Relaxed crystal structures

Nb5WBi2 (P4mm), relaxed in r2SCAN:
{"group": "P4mm", "cell": {"a": 3.4, "c": 14.675}, "sites": [["Bi", "1a", 0, 0, 0.094], ["Nb", "1b", 0.5, 0.5, 0.216], ["Nb", "1a", 0, 0, 0.3178], ["W", "1b", 0.5, 0.5, 0.4226], ["Nb", "1a", 0, 0, 0.5285], ["Nb", "1b", 0.5, 0.5, 0.6383], ["Nb", "1a", 0, 0, 0.7383], ["Bi", "1b", 0.5, 0.5, 0.8624]]}

Nb5WPb2 (P4mm), relaxed in r2SCAN:
{"group": "P4mm", "cell": {"a": 3.332, "c": 14.981}, "sites": [["Pb", "1a", 0, 0, 0.094], ["Nb", "1b", 0.5, 0.5, 0.2273], ["Nb", "1a", 0, 0, 0.3303], ["W", "1b", 0.5, 0.5, 0.433], ["Nb", "1a", 0, 0, 0.5407], ["Nb", "1b", 0.5, 0.5, 0.6489], ["Nb", "1a", 0, 0, 0.7495], ["Pb", "1b", 0.5, 0.5, 0.8839]]}

NaNb9W4S2 (P4/mmm), relaxed in r2SCAN:
{"group": "P4/mmm", "cell": {"a": 3.277, "c": 25.599}, "sites": [["Na", "1a", 0, 0, 0], ["S", "2h", 0.5, 0.5, 0.0784], ["Nb", "2g", 0, 0, 0.1229], ["Nb", "2h", 0.5, 0.5, 0.1875], ["Nb", "2g", 0, 0, 0.2506], ["W", "2h", 0.5, 0.5, 0.3123], ["Nb", "2g", 0, 0, 0.3756], ["W", "2h", 0.5, 0.5, 0.4375], ["Nb", "1b", 0, 0, 0.5]]}

NaNb9W4Se2 (P4/mmm), relaxed in r2SCAN:
{"group": "P4/mmm", "cell": {"a": 3.296, "c": 26.044}, "sites": [["Na", "1a", 0, 0, 0], ["Se", "2h", 0.5, 0.5, 0.0796], ["Nb", "2g", 0, 0, 0.1316], ["Nb", "2h", 0.5, 0.5, 0.1944], ["Nb", "2g", 0, 0, 0.2563], ["W", "2h", 0.5, 0.5, 0.3168], ["Nb", "2g", 0, 0, 0.3786], ["W", "2h", 0.5, 0.5, 0.4389], ["Nb", "1b", 0, 0, 0.5]]}

Nb11W2InSe2 (P4/mmm), relaxed in r2SCAN:
{"group": "P4/mmm", "cell": {"a": 3.311, "c": 27.52}, "sites": [["In", "1a", 0, 0, 0], ["Se", "2h", 0.5, 0.5, 0.1007], ["Nb", "2g", 0, 0, 0.1458], ["Nb", "2h", 0.5, 0.5, 0.2065], ["Nb", "2g", 0, 0, 0.2642], ["Nb", "2h", 0.5, 0.5, 0.3257], ["W", "2g", 0, 0, 0.3829], ["Nb", "2h", 0.5, 0.5, 0.4397], ["Nb", "1b", 0, 0, 0.5]]}

NaTa7Nb2W4Se2 (P4/mmm), relaxed in r2SCAN:
{"group": "P4/mmm", "cell": {"a": 3.291, "c": 26.119}, "sites": [["Na", "1a", 0, 0, 0], ["Se", "2h", 0.5, 0.5, 0.0796], ["Nb", "2g", 0, 0, 0.1316], ["Ta", "2h", 0.5, 0.5, 0.1951], ["Ta", "2g", 0, 0, 0.2578], ["W", "2h", 0.5, 0.5, 0.3177], ["Ta", "2g", 0, 0, 0.3791], ["W", "2h", 0.5, 0.5, 0.4394], ["Ta", "1b", 0, 0, 0.5]]}

NaTa12Nb4W5Se2 (P4/mmm), relaxed in r2SCAN:
{"group": "P4/mmm", "cell": {"a": 3.284, "c": 39.387}, "sites": [["Na", "1a", 0, 0, 0], ["Se", "2h", 0.5, 0.5, 0.053], ["Nb", "2g", 0, 0, 0.0874], ["Ta", "2h", 0.5, 0.5, 0.1306], ["Nb", "2g", 0, 0, 0.1706], ["Ta", "2h", 0.5, 0.5, 0.214], ["W", "2g", 0, 0, 0.2545], ["Ta", "2h", 0.5, 0.5, 0.2936], ["Ta", "2g", 0, 0, 0.3376], ["W", "2h", 0.5, 0.5, 0.3771], ["Ta", "2g", 0, 0, 0.4165], ["Ta", "2h", 0.5, 0.5, 0.4605], ["W", "1b", 0, 0, 0.5]]}

NaTa12Nb4W5Te2 (P4/mmm), relaxed in r2SCAN:
{"group": "P4/mmm", "cell": {"a": 3.305, "c": 40.298}, "sites": [["Na", "1a", 0, 0, 0], ["Te", "2h", 0.5, 0.5, 0.0591], ["Nb", "2g", 0, 0, 0.0994], ["Ta", "2h", 0.5, 0.5, 0.141], ["Nb", "2g", 0, 0, 0.1805], ["Ta", "2h", 0.5, 0.5, 0.2224], ["W", "2g", 0, 0, 0.2616], ["Ta", "2h", 0.5, 0.5, 0.2996], ["Ta", "2g", 0, 0, 0.3422], ["W", "2h", 0.5, 0.5, 0.3806], ["Ta", "2g", 0, 0, 0.4189], ["Ta", "2h", 0.5, 0.5, 0.4616], ["W", "1b", 0, 0, 0.5]]}

NaTa10Nb4W7Bi2 (P4/mmm), relaxed in r2SCAN:
{"group": "P4/mmm", "cell": {"a": 3.295, "c": 40.629}, "sites": [["Na", "1a", 0, 0, 0], ["Bi", "2h", 0.5, 0.5, 0.0617], ["Nb", "2g", 0, 0, 0.1096], ["Nb", "2h", 0.5, 0.5, 0.1468], ["Ta", "2g", 0, 0, 0.1876], ["W", "2h", 0.5, 0.5, 0.2261], ["Ta", "2g", 0, 0, 0.2651], ["W", "2h", 0.5, 0.5, 0.3044], ["Ta", "2g", 0, 0, 0.3421], ["Ta", "2h", 0.5, 0.5, 0.3841], ["W", "2g", 0, 0, 0.4218], ["Ta", "2h", 0.5, 0.5, 0.4612], ["W", "1b", 0, 0, 0.5]]}

NaTa12Nb4W5TeSe (P4mm), relaxed in r2SCAN:
{"group": "P4mm", "cell": {"a": 3.296, "c": 39.781}, "sites": [["Na", "1a", 0, 0, -0.0003], ["Se", "1b", 0.5, 0.5, 0.0518], ["Nb", "1a", 0, 0, 0.0856], ["Ta", "1b", 0.5, 0.5, 0.128], ["Nb", "1a", 0, 0, 0.1674], ["Ta", "1b", 0.5, 0.5, 0.2103], ["W", "1a", 0, 0, 0.2503], ["Ta", "1b", 0.5, 0.5, 0.2889], ["Ta", "1a", 0, 0, 0.3322], ["W", "1b", 0.5, 0.5, 0.3713], ["Ta", "1a", 0, 0, 0.4102], ["Ta", "1b", 0.5, 0.5, 0.4536], ["W", "1a", 0, 0, 0.4926], ["Ta", "1b", 0.5, 0.5, 0.5316], ["Ta", "1a", 0, 0, 0.575], ["W", "1b", 0.5, 0.5, 0.6139], ["Ta", "1a", 0, 0, 0.6529], ["Ta", "1b", 0.5, 0.5, 0.6962], ["W", "1a", 0, 0, 0.7348], ["Ta", "1b", 0.5, 0.5, 0.7747], ["Nb", "1a", 0, 0, 0.8173], ["Ta", "1b", 0.5, 0.5, 0.8573], ["Nb", "1a", 0, 0, 0.8996], ["Te", "1b", 0.5, 0.5, 0.9402]]}

LiNb6N3S6 (P-31m), relaxed in r2SCAN:
{"group": "P-31m", "cell": {"a": 5.769, "c": 8.875}, "sites": [["Li", "1b", 0, 0, 0.5], ["Nb", "6k", 0.3329, 0, 0.1247], ["S", "6k", 0.6663, 0, 0.305], ["N", "1a", 0, 0, 0], ["N", "2c", "1/3", "2/3", 0]]}

NaTa12Nb4W5TeSe (P4/nmm), relaxed in r2SCAN:
{"group": "P4/nmm", "origin": 1, "cell": {"a": 4.657, "c": 40.234}, "sites": [["Na", "2a", 0, 0, 0], ["Se", "2c", 0, 0.5, 0.0675], ["Te", "2c", 0, 0.5, 0.9486], ["Nb", "4f", 0, 0, 0.097], ["Ta", "2c", 0, 0.5, 0.1395], ["Ta", "2c", 0, 0.5, 0.8612], ["Nb", "4f", 0, 0, 0.1785], ["Ta", "2c", 0, 0.5, 0.2207], ["Ta", "2c", 0, 0.5, 0.7791], ["W", "4f", 0, 0, 0.2602], ["Ta", "2c", 0, 0.5, 0.2984], ["Ta", "2c", 0, 0.5, 0.7017], ["Ta", "4f", 0, 0, 0.3413], ["W", "2c", 0, 0.5, 0.3799], ["W", "2c", 0, 0.5, 0.6201], ["Ta", "4f", 0, 0, 0.4183], ["Ta", "2c", 0, 0.5, 0.4614], ["Ta", "2c", 0, 0.5, 0.5385], ["W", "2b", 0, 0, 0.5]]}

NaTa12Nb4W5TeSe (Amm2), relaxed in r2SCAN:
{"group": "Amm2", "cell": {"a": 3.293, "b": 3.293, "c": 80.323}, "sites": [["Na", "2a", 0, 0, 0.0007], ["Se", "2b", 0.5, 0, 0.5253], ["Nb", "2a", 0, 0, 0.0428], ["Ta", "2b", 0.5, 0, 0.5638], ["Nb", "2a", 0, 0, 0.0834], ["Ta", "2b", 0.5, 0, 0.6046], ["W", "2a", 0, 0, 0.1244], ["Ta", "2b", 0.5, 0, 0.6435], ["Ta", "2a", 0, 0, 0.165], ["W", "2b", 0.5, 0, 0.6843], ["Ta", "2a", 0, 0, 0.2036], ["Ta", "2b", 0.5, 0, 0.7251], ["W", "2a", 0, 0, 0.2444], ["Ta", "2b", 0.5, 0, 0.7638], ["Ta", "2a", 0, 0, 0.2853], ["W", "2b", 0.5, 0, 0.8046], ["Ta", "2a", 0, 0, 0.3239], ["Ta", "2b", 0.5, 0, 0.8454], ["W", "2a", 0, 0, 0.3645], ["Ta", "2b", 0.5, 0, 0.8843], ["Nb", "2a", 0, 0, 0.4054], ["Ta", "2b", 0.5, 0, 0.9252], ["Nb", "2a", 0, 0, 0.4461], ["Te", "2b", 0.5, 0, 0.9664]]}
